Relaxed structures: Fm-3m Ag(111) on R-3c Al2O3(01-12)

10 cells of Ag(111) on 3 of Al2O3(01-12), with [1-21] along [01-1-1]; the film is strained by +2.3% and −1.3% in the plane and −0.2% along its normal. The learned potential PET-MAD placed the film on the substrate, for up to three pairs of terminations. DFT then relaxed up to 6 Å on each side of the interface, with the rest of the substrate held and the rest of the film rigid, and the same atoms of each slab alone.

The strained slab of Fm-3m Ag(111) alone (Ag50), relaxed in r2SCAN+rVV10:
50
Lattice="0 5.1145 0 -14.2472 0 0 0 0 22.4" pbc="T T F"
Ag -11.432 0.825 6.547
Ag -8.582 0.825 6.546
Ag -5.733 0.821 6.546
Ag -2.884 0.824 6.546
Ag -0.034 0.825 6.546
Ag -12.856 3.382 6.546
Ag -10.007 3.383 6.546
Ag -7.157 3.38 6.546
Ag -4.308 3.38 6.546
Ag -1.459 3.382 6.547
Ag -12.857 1.715 8.874
Ag -10.008 1.714 8.873
Ag -7.158 1.714 8.874
Ag -4.309 1.714 8.874
Ag -1.46 1.714 8.873
Ag -11.432 4.272 8.873
Ag -8.583 4.271 8.873
Ag -5.734 4.271 8.873
Ag -2.885 4.271 8.874
Ag -0.035 4.272 8.874
Ag -12.858 0.044 11.202
Ag -10.008 0.044 11.202
Ag -7.159 0.044 11.202
Ag -4.31 0.044 11.202
Ag -1.46 0.044 11.202
Ag -11.433 2.601 11.202
Ag -8.584 2.601 11.202
Ag -5.734 2.601 11.202
Ag -2.885 2.601 11.202
Ag -0.035 2.601 11.202
Ag -11.432 0.934 13.535
Ag -8.582 0.934 13.535
Ag -5.733 0.934 13.535
Ag -2.884 0.934 13.535
Ag -0.034 0.934 13.535
Ag -12.857 3.492 13.535
Ag -10.007 3.492 13.535
Ag -7.158 3.492 13.535
Ag -4.308 3.492 13.535
Ag -1.459 3.492 13.535
Ag -12.857 1.822 15.885
Ag -10.007 1.822 15.885
Ag -7.158 1.822 15.885
Ag -4.308 1.822 15.885
Ag -1.459 1.822 15.885
Ag -11.432 4.379 15.885
Ag -8.583 4.379 15.885
Ag -5.733 4.379 15.885
Ag -2.884 4.379 15.885
Ag -0.034 4.379 15.885
